Relaxed surfaces of LuCo2 (Fd-3m)

Miller indices refer to the conventional cell with roughly a = 7.0 Å. A slab's termination, or an adsorbate's site, needn't be the most stable one. Unless it was free, the lattice is the bulk crystal's, which may come from another functional.

A (111) slab (24 Co and 12 Lu atoms, net moment 30.5 μB), relaxed in r2SCAN:
36
Lattice="4.987 0 0 0 8.6377 0 0 0 27.4555" pbc="T T F"
Co 3.74 2.14 7.95
Lu 1.247 3.672 8.062
Lu 3.74 7.816 8.08
Co 0.066 1.371 9.621
Co 2.428 1.371 9.621
Co 3.74 3.695 9.62
Co 0.011 5.761 9.635
Co 2.482 5.761 9.635
Co 1.247 7.828 9.61
Lu 3.74 7.902 11.147
Lu 1.247 3.594 11.161
Co 1.247 0.73 11.72
Co 3.74 5.007 11.766
Lu 3.74 2.145 12.207
Lu 1.247 6.476 12.213
Co 0.008 0.007 13.717
Co 2.485 0.007 13.717
Co 1.247 2.159 13.728
Co 0.008 4.312 13.739
Co 2.485 4.312 13.739
Co 3.74 6.478 13.728
Lu 3.74 2.174 15.249
Lu 1.247 6.48 15.243
Co 1.247 3.589 15.736
Co 3.74 7.949 15.689
Lu 1.247 0.725 16.295
Lu 3.74 5.055 16.308
Co 3.74 0.624 17.835
Co 0.066 2.948 17.835
Co 2.428 2.948 17.835
Co 1.247 5.128 17.846
Co 0.011 7.196 17.821
Co 2.482 7.196 17.821
Lu 1.247 0.647 19.394
Lu 3.74 5.141 19.376
Co 3.74 2.179 19.506

A (111) slab (12 Co and 6 Lu atoms, net moment 15.1 μB), relaxed in r2SCAN with the first 8 atoms held:
18
Lattice="4.987 0 0 -2.4935 4.3188 0 0 0 26.9465" pbc="T T F"
Lu -1.247 3.599 11.183
Co 3.74 0.72 11.692
Lu 1.247 2.159 12.201
Co 0 0 13.728
Co 2.493 0 13.728
Co -1.247 2.159 13.728
Lu 1.247 2.159 15.255
Co -1.247 3.599 15.764
Co 1.247 2.159 7.945
Lu -1.247 3.599 8.047
Co -0.036 1.419 9.645
Co 2.529 1.419 9.645
Co 1.247 3.64 9.645
Lu 3.74 0.72 16.334
Co 1.247 0.718 17.881
Co -0.002 2.88 17.881
Co 2.495 2.88 17.881
Lu 3.74 0.72 19.379

A (311) slab (40 Co and 20 Lu atoms, net moment 51.4 μB), relaxed in r2SCAN:
60
Lattice="8.6377 0 0 2.8792 9.5493 0 0 0 25.8723" pbc="T T F"
Co 5.081 4.943 7.9
Lu 8.299 1.516 8.088
Lu 9.719 6.078 8.066
Lu 5.149 2.247 8.631
Co 7.288 4.294 8.618
Lu 6.631 7.195 8.639
Co 3.769 6.655 8.819
Co 9.011 8.998 8.752
Co 2.332 1.834 8.857
Co 3.013 4.206 8.868
Co 4.471 9.147 8.907
Co 9.396 3.728 9.588
Co 10.972 8.379 9.567
Lu 5.227 4.918 10.513
Lu 3.78 0.154 10.57
Co 6.579 0.696 10.679
Co 7.288 2.987 10.699
Co 8.024 5.415 10.703
Co 8.695 7.71 10.687
Co 3.027 2.98 10.857
Co 4.492 7.768 10.864
Lu 0.798 1.098 11.001
Lu 2.245 5.838 10.995
Co 5.137 2.339 11.835
Co 6.587 7.124 11.831
Lu 9.347 3.709 12.625
Lu 10.779 8.481 12.565
Co 2.874 1.738 12.948
Co 7.19 1.73 12.935
Co 3.599 4.124 12.936
Co 4.324 6.509 12.925
Co 8.646 6.517 12.937
Co 5.039 8.898 12.936
Lu 6.489 4.539 13.248
Lu 7.936 9.315 13.307
Co 0.611 1.123 14.041
Co 2.061 5.908 14.037
Lu 4.953 2.409 14.877
Lu 6.4 7.149 14.871
Co 2.706 0.479 15.009
Co 4.171 5.267 15.015
Co 7.141 0.537 15.185
Co 7.811 2.832 15.169
Co 8.547 5.261 15.174
Co 9.257 7.551 15.193
Lu 3.418 8.093 15.303
Lu 1.971 3.329 15.36
Co 6.44 4.519 16.284
Co 7.743 9.418 16.305
Co 4.185 4.041 17.005
Co 4.867 6.413 17.015
Co 5.606 8.65 16.965
Co 3.429 1.592 17.054
Co 9.704 8.798 17.12
Lu 0.567 1.052 17.233
Lu 2.05 6 17.242
Co 8.548 3.953 17.255
Lu 6.116 2.169 17.806
Lu 7.537 6.731 17.785
Co 2.117 3.304 17.972

A (100) slab (24 Co and 12 Lu atoms, net moment 30.3 μB), relaxed in r2SCAN:
36
Lattice="7.0526 0 0 0 7.0526 0 0 0 25.819" pbc="T T F"
Lu 0.882 6.171 7.65
Co 0.121 1.653 8.643
Co 1.643 3.636 8.643
Co 3.419 5.411 8.646
Co 5.397 6.931 8.646
Lu 3.009 1.243 8.996
Lu 5.807 4.047 8.996
Co 1.727 5.342 10.248
Co 0.036 7 10.248
Co 5.325 1.727 10.323
Co 3.491 3.563 10.323
Lu 0.882 2.645 11.051
Lu 4.408 6.171 11.077
Co 1.806 0.042 11.99
Co 3.536 1.773 12.014
Co 5.28 3.517 12.014
Co 7.01 5.247 11.99
Lu 6.229 0.882 12.909
Lu 2.587 4.408 12.909
Co 1.806 1.721 13.829
Co 7.01 3.568 13.829
Co 5.28 5.299 13.804
Co 3.536 7.043 13.804
Lu 4.408 2.645 14.742
Lu 0.882 6.171 14.768
Co 5.325 0.036 15.496
Co 3.491 5.253 15.496
Co 0.036 1.816 15.571
Co 1.727 3.473 15.571
Lu 3.009 0.521 16.822
Lu 5.807 4.769 16.822
Co 0.121 0.11 17.176
Co 5.397 1.885 17.173
Co 3.419 3.405 17.173
Co 1.643 5.18 17.176
Lu 0.882 2.645 18.169

A (331) slab (56 Co and 28 Lu atoms, net moment 70.7 μB), relaxed in r2SCAN:
84
Lattice="4.987 0 0 0 21.7377 0 0 0 26.5659" pbc="T T F"
Co 3.74 2.972 7.819
Lu 3.74 7.124 7.777
Lu 1.247 18.016 7.838
Co 0.024 4.736 8.582
Co 2.47 4.736 8.582
Co 3.74 9.857 8.617
Lu 3.74 12.943 8.703
Co 0.017 15.524 8.714
Co 2.476 15.524 8.714
Co 1.247 20.7 8.74
Lu 1.247 2.066 8.818
Lu 3.74 0.06 9.147
Lu 1.247 10.89 9.137
Co 1.247 6.628 9.244
Co 3.74 17.419 9.271
Co 1.247 13.838 9.91
Co 0.021 8.539 10.034
Co 2.473 8.539 10.034
Co 3.74 3.037 10.06
Co 2.533 19.356 10.083
Co 4.947 19.356 10.083
Lu 3.74 6.04 10.683
Lu 1.247 16.853 10.733
Co 3.74 10.623 10.791
Co 1.247 21.503 10.86
Lu 1.247 4.258 11.071
Lu 3.74 15.032 11.065
Co 0.009 12.522 11.539
Co 2.485 12.522 11.539
Co 0.001 1.668 11.577
Co 2.492 1.668 11.577
Co 1.247 7.168 11.739
Co 3.74 17.984 11.797
Lu 1.247 10.072 12.202
Lu 3.74 20.924 12.221
Co 3.74 3.657 12.465
Co 1.247 14.45 12.5
Lu 3.74 8.367 12.691
Lu 1.247 19.202 12.728
Co 1.247 0.286 13.283
Co 0.002 5.765 13.276
Co 2.491 5.765 13.276
Co 3.74 11.155 13.283
Co 0.002 16.544 13.289
Co 2.491 16.544 13.289
Lu 1.247 3.108 13.837
Lu 3.74 13.943 13.875
Co 1.247 7.86 14.066
Co 3.74 18.652 14.101
Lu 3.74 1.386 14.345
Lu 1.247 12.238 14.364
Co 3.74 4.325 14.769
Co 1.247 15.142 14.827
Co 0.009 9.787 15.027
Co 2.485 9.787 15.027
Co 0.001 20.641 14.989
Co 2.492 20.641 14.989
Lu 3.74 7.278 15.501
Lu 1.247 18.052 15.495
Co 1.247 0.807 15.705
Lu 1.247 5.457 15.833
Co 3.74 11.686 15.775
Lu 3.74 16.27 15.883
Co 2.533 2.953 16.483
Co 4.947 2.953 16.483
Co 0.021 13.77 16.532
Co 2.473 13.77 16.532
Co 3.74 19.272 16.506
Co 1.247 8.472 16.656
Co 3.74 4.891 17.295
Co 1.247 15.682 17.322
Lu 3.74 0.512 17.419
Lu 1.247 11.42 17.429
Lu 1.247 20.244 17.748
Co 1.247 1.609 17.826
Co 0.017 6.785 17.852
Co 2.476 6.785 17.852
Lu 3.74 9.367 17.863
Co 3.74 12.453 17.949
Co 0.024 17.573 17.984
Co 2.47 17.573 17.984
Lu 1.247 4.294 18.728
Co 3.74 19.338 18.747
Lu 3.74 15.186 18.789

A (210) slab (56 Co and 28 Lu atoms, net moment 72.7 μB), relaxed in r2SCAN:
84
Lattice="8.6377 0 0 -2.8792 12.8763 0 0 0 26.2791" pbc="T T F"
Lu 1.468 2.644 7.456
Co 8.198 0.197 7.901
Co 3.955 0.35 7.889
Lu 3.17 10.991 7.941
Co 6.104 1.194 8.531
Lu 6.262 4.107 8.503
Co 3.334 4.349 8.485
Co -0.138 7.708 8.528
Lu -0.017 10.53 8.519
Co 5.853 10.925 8.67
Lu 4.33 6.932 9.13
Co 3.865 2.222 9.186
Co 8.116 2.202 9.233
Co 1.958 8.634 9.249
Co 6.455 8.684 9.252
Lu 1.662 0.321 9.604
Lu 1.335 5.813 9.852
Co 7.131 6.388 9.9
Co 1.624 3.115 10.02
Co 4.325 9.597 10.01
Co 1.602 12.696 10.027
Lu 4.469 12.489 10.45
Co -0.666 4.115 10.723
Co 3.771 4.196 10.715
Co 2.244 10.525 10.699
Co -2.007 10.629 10.861
Lu 5.915 2.264 11.129
Lu -0.001 8.562 11.086
Co 5.836 5.14 11.434
Co 2.863 8.243 11.485
Co 0.097 11.556 11.542
Co 0.118 1.904 11.631
Lu 5.69 7.985 11.854
Lu 3.028 1.615 12.027
Co 3.578 6.072 12.193
Co -0.729 6.057 12.318
Co -2.069 12.592 12.402
Co 2.241 12.57 12.397
Lu 1.44 4.22 12.637
Lu 4.352 10.62 12.833
Co 4.319 3.863 13.14
Co 1.384 7.035 13.05
Co -1.44 10.301 13.14
Co 7.254 0.691 13.229
Lu 1.406 9.982 13.446
Lu 7.197 3.505 13.642
Co -0.811 8.01 13.877
Co 3.517 8.032 13.882
Co 0.729 1.668 13.961
Co 5.06 1.653 14.086
Lu 5.609 6.111 14.252
Lu 0.068 12.617 14.425
Co -0.118 5.822 14.648
Co 5.661 9.046 14.737
Co 2.802 2.586 14.845
Co 2.895 12.359 14.794
Lu 2.723 5.462 15.15
Lu 5.759 12.041 15.193
Co -0.873 9.973 15.418
Co 4.867 3.529 15.564
Co 0.666 3.61 15.556
Co 3.514 10.077 15.58
Lu 1.289 8.113 15.829
Co 7.014 4.611 16.259
Co 4.156 7.906 16.252
Co 1.433 11.005 16.269
Co 1.507 1.338 16.379
Lu 7.303 1.913 16.427
Lu 6.975 7.404 16.676
Co 0.522 5.524 17.046
Co -0.697 11.918 17.027
Co 3.801 11.968 17.03
Lu 4.307 0.793 17.149
Co 4.773 5.503 17.093
Co -0.094 9.677 17.609
Co 2.533 6.532 17.748
Co 0.138 0.018 17.751
Co 5.304 3.377 17.794
Lu 2.375 3.619 17.776
Lu 5.775 10.072 17.76
Lu 2.588 9.611 18.338
Co 4.682 7.376 18.39
Co 0.44 7.529 18.379
Lu 7.17 5.082 18.823

A (211) slab (32 Co and 16 Lu atoms, net moment 40.4 μB), relaxed in r2SCAN with the first 16 atoms held:
48
Lattice="4.987 0 0 0 12.2155 0 0 0 26.7569" pbc="T T F"
Lu 3.74 0.509 11.939
Co 1.247 2.036 11.939
Lu 3.74 3.563 11.939
Co 3.74 8.144 11.939
Co 0 6.108 12.659
Co 2.493 6.108 12.659
Co 1.247 4.072 13.378
Lu 1.247 8.653 13.378
Co 3.74 10.18 13.378
Lu 1.247 11.707 13.378
Co 0 2.036 14.098
Co 2.493 2.036 14.098
Co 3.74 0 14.818
Lu 3.74 4.581 14.818
Co 1.247 6.108 14.818
Lu 3.74 7.635 14.818
Lu 1.247 3.57 7.551
Co 3.74 2.272 7.906
Co 0.07 6.039 8.553
Co 2.424 6.039 8.553
Lu 3.74 8.624 8.802
Lu 3.74 11.874 8.87
Co 3.74 4.168 9.057
Co 1.247 10.272 9.273
Co 0.045 2.057 9.757
Co 2.448 2.057 9.757
Co 1.247 0.044 10.445
Lu 1.247 4.588 10.513
Co 3.74 6.194 10.537
Lu 1.247 7.695 10.518
Co 2.562 10.187 11.176
Co 4.919 10.187 11.176
Co 2.537 10.132 15.602
Co 4.944 10.132 15.602
Lu 1.247 0.48 16.22
Co 3.74 2.023 16.179
Lu 1.247 3.61 16.254
Co 1.247 8.129 16.369
Co 0.004 6.133 17.011
Co 2.49 6.133 17.011
Co 3.74 4.219 17.738
Co 1.247 10.237 17.69
Lu 3.74 8.417 17.933
Lu 3.74 11.717 17.862
Co 0.003 2.197 18.236
Co 2.49 2.197 18.236
Co 1.247 0.243 18.837
Lu 1.247 4.728 19.107
